Relaxed crystal structures

Ag5VS4Cl2 (Amm2), relaxed in r2SCAN+rVV10:
{"group": "Amm2", "cell": {"a": 7.265, "b": 11.315, "c": 6.185}, "sites": [["Ag", "2a", 0, 0, 0], ["Ag", "8f", 0.2899, 0.182, 0.4931], ["V", "2b", 0.5, 0, 0.0657], ["S", "4c", 0.2561, 0, 0.2693], ["S", "4e", 0.5, 0.1531, 0.8543], ["Cl", "4d", 0, 0.1806, 0.744]]}

AgNbS2 (P63mc), relaxed in r2SCAN+rVV10:
{"group": "P6_3mc", "cell": {"a": 3.353, "c": 14.79}, "sites": [["Nb", "2b", "1/3", "2/3", 0.25], ["S", "2b", "1/3", "2/3", 0.6459], ["S", "2b", "1/3", "2/3", 0.8567], ["Ag", "2b", "1/3", "2/3", 0.483]]}

AgNbS2 (P63/mmc), relaxed in r2SCAN+rVV10:
{"group": "P6_3/mmc", "cell": {"a": 3.327, "c": 15.731}, "sites": [["Ag", "2a", 0, 0, 0], ["Nb", "2c", "1/3", "2/3", 0.25], ["S", "4e", 0, 0, 0.1514]]}

AgNbS2 (P63/mmc), relaxed in r2SCAN+rVV10:
{"group": "P6_3/mmc", "cell": {"a": 3.382, "c": 14.076}, "sites": [["Ag", "2a", 0, 0, 0], ["Nb", "2b", 0, 0, 0.25], ["S", "4f", "1/3", "2/3", 0.1393]]}

AgTaS2 (P63/mmc), relaxed in r2SCAN+rVV10:
{"group": "P6_3/mmc", "cell": {"a": 3.304, "c": 15.771}, "sites": [["Ag", "2a", 0, 0, 0], ["Ta", "2c", "1/3", "2/3", 0.25], ["S", "4e", 0, 0, 0.1516]]}

AgNbS2 (R-3m), relaxed in r2SCAN+rVV10:
{"group": "R-3m", "cell": {"a": 3.352, "c": 44.857}, "sites": [["Ag", "3a", 0, 0, 0], ["Ag", "3b", 0, 0, 0.5], ["Nb", "6c", 0, 0, 0.4207], ["S", "6c", 0, 0, 0.053], ["S", "6c", 0, 0, 0.1224]]}

AgNbS2 (R3m), relaxed in r2SCAN:
{"group": "R3m", "cell": {"a": 3.348, "c": 22.606}, "sites": [["Ag", "3a", 0, 0, 0], ["Nb", "3a", 0, 0, 0.5086], ["S", "3a", 0, 0, 0.1072], ["S", "3a", 0, 0, 0.2459]]}

AgNbSeS (R-3m), relaxed in r2SCAN+rVV10:
{"group": "R-3m", "cell": {"a": 3.413, "c": 46.121}, "sites": [["Ag", "3a", 0, 0, 0], ["Ag", "3b", 0, 0, 0.5], ["Nb", "6c", 0, 0, 0.4177], ["S", "6c", 0, 0, 0.0516], ["Se", "6c", 0, 0, 0.1212]]}

Ag2ScInS4 (R-3m), relaxed in r2SCAN+rVV10:
{"group": "R-3m", "cell": {"a": 3.765, "c": 37.851}, "sites": [["In", "3a", 0, 0, 0], ["Sc", "3b", 0, 0, 0.5], ["Ag", "6c", 0, 0, 0.2491], ["S", "6c", 0, 0, 0.1293], ["S", "6c", 0, 0, 0.373]]}

Ag2IrNbS4 (R3m), relaxed in r2SCAN+rVV10:
{"group": "R3m", "cell": {"a": 3.44, "c": 45.004}, "sites": [["Ir", "3a", 0, 0, 0], ["Nb", "3a", 0, 0, 0.1667], ["Ag", "3a", 0, 0, 0.4136], ["Ag", "3a", 0, 0, 0.5864], ["S", "3a", 0, 0, 0.3609], ["S", "3a", 0, 0, 0.4664], ["S", "3a", 0, 0, 0.5336], ["S", "3a", 0, 0, 0.6391]]}

Ag3IrNb2S6 (R-3m), relaxed in r2SCAN+rVV10:
{"group": "R-3m", "cell": {"a": 3.403, "c": 68.638}, "sites": [["Ir", "3a", 0, 0, 0], ["Nb", "6c", 0, 0, 0.1099], ["Ag", "3b", 0, 0, 0.5], ["Ag", "6c", 0, 0, 0.3864], ["S", "6c", 0, 0, 0.3517], ["S", "6c", 0, 0, 0.421], ["S", "6c", 0, 0, 0.4654]]}

Ag3RhNb2S6 (R-3m), relaxed in r2SCAN:
{"group": "R-3m", "cell": {"a": 3.405, "c": 68.857}, "sites": [["Rh", "3a", 0, 0, 0], ["Nb", "6c", 0, 0, 0.1099], ["Ag", "3b", 0, 0, 0.5], ["Ag", "6c", 0, 0, 0.3864], ["S", "6c", 0, 0, 0.3518], ["S", "6c", 0, 0, 0.421], ["S", "6c", 0, 0, 0.4654]]}

Ag3IrTa2S6 (R-3m), relaxed in r2SCAN+rVV10:
{"group": "R-3m", "cell": {"a": 3.383, "c": 68.794}, "sites": [["Ir", "3a", 0, 0, 0], ["Ta", "6c", 0, 0, 0.1099], ["Ag", "3b", 0, 0, 0.5], ["Ag", "6c", 0, 0, 0.3864], ["S", "6c", 0, 0, 0.3518], ["S", "6c", 0, 0, 0.4211], ["S", "6c", 0, 0, 0.4654]]}

Ag2IrNbS4 (R3m), relaxed in r2SCAN:
{"group": "R3m", "cell": {"a": 3.463, "c": 45.046}, "sites": [["Ir", "3a", 0, 0, 0], ["Nb", "3a", 0, 0, 0.1667], ["Ag", "3a", 0, 0, 0.4136], ["Ag", "3a", 0, 0, 0.5864], ["S", "3a", 0, 0, 0.3606], ["S", "3a", 0, 0, 0.4665], ["S", "3a", 0, 0, 0.5335], ["S", "3a", 0, 0, 0.6394]]}
